Relaxed structures: Fm-3m BaTe(100) on P2/c ScNbO4(010)

1 cell of BaTe(100) on 1 of ScNbO4(010), with [01-1] along [100]; the film is strained by +2.7% and −3.1% in the plane and +0.3% along its normal. The learned potential PET-MAD placed the film on the substrate, for up to three pairs of terminations. DFT then relaxed up to 6 Å on each side of the interface, with the rest of the substrate held and the rest of the film rigid, and the same atoms of each slab alone.

The interface (6 Ba, 8 Nb, 32 O, 8 Sc and 6 Te atoms), relaxed in r2SCAN+rVV10:
60
Lattice="4.8177 0 0 0.1017 5.0879 0 0 0 56" pbc="T T F"
O 3.614 2.811 7.289
O 1.344 4.837 7.288
Sc 4.837 1.281 7.941
Nb 2.477 3.823 8.349
O 3.496 0.254 8.924
O 1.362 2.305 8.928
O 3.542 2.808 10.061
O 1.423 4.832 10.061
Nb 2.436 1.275 10.568
Sc 0.078 3.816 11.256
O 3.683 0.456 11.697
O 1.183 2.088 11.697
O 3.739 3.017 12.95
O 1.231 4.614 12.95
Sc 0.025 1.272 13.344
Nb 2.485 3.816 14.1
O 3.47 0.313 14.547
O 1.399 2.231 14.547
O 3.521 2.857 15.739
O 1.45 4.775 15.739
Nb 2.434 1.272 16.186
Sc 0.076 3.816 16.942
O 3.688 0.473 17.337
O 1.181 2.071 17.337
O 3.739 3.017 18.622
O 1.231 4.614 18.622
Sc 0.025 1.272 19.017
Nb 2.485 3.816 19.773
O 3.47 0.313 20.22
O 1.399 2.231 20.22
O 3.521 2.857 21.411
O 1.45 4.775 21.411
Nb 2.434 1.272 21.858
Sc 0.076 3.816 22.615
O 3.688 0.473 23.009
O 1.181 2.071 23.009
O 3.738 3.015 24.295
O 1.232 4.616 24.295
Sc 0.025 1.272 24.681
Nb 2.485 3.815 25.444
O 3.459 0.314 25.864
O 1.408 2.229 25.864
O 3.564 2.873 27.114
O 1.406 4.759 27.114
Nb 2.434 1.272 27.511
Sc 0.076 3.816 28.291
O 3.555 0.39 28.689
O 1.314 2.155 28.689
Ba 2.431 1.27 31.116
Te 4.89 3.813 31.295
Te 2.428 1.268 34.696
Ba 4.888 3.812 34.741
Ba 2.427 1.267 38.224
Te 4.886 3.811 38.224
Te 2.427 1.267 41.745
Ba 4.886 3.811 41.745
Te 4.889 3.816 45.246
Ba 2.434 1.273 45.268
Te 2.432 1.272 48.749
Ba 0.076 3.814 48.668

The strained slab of Fm-3m BaTe(100) alone (6 Ba and 6 Te atoms), relaxed in r2SCAN+rVV10:
12
Lattice="4.8177 0 0 0.1017 5.0879 0 0 0 30.72" pbc="T T F"
Te 4.885 3.81 6.594
Ba 2.426 1.264 6.673
Te 2.422 1.264 10.099
Ba 4.883 3.806 10.078
Ba 2.418 1.26 13.601
Te 4.878 3.804 13.601
Te 2.418 1.26 17.122
Ba 4.878 3.804 17.122
Ba 2.425 1.266 20.645
Te 4.881 3.809 20.623
Ba 4.885 3.808 24.045
Te 2.423 1.265 24.126
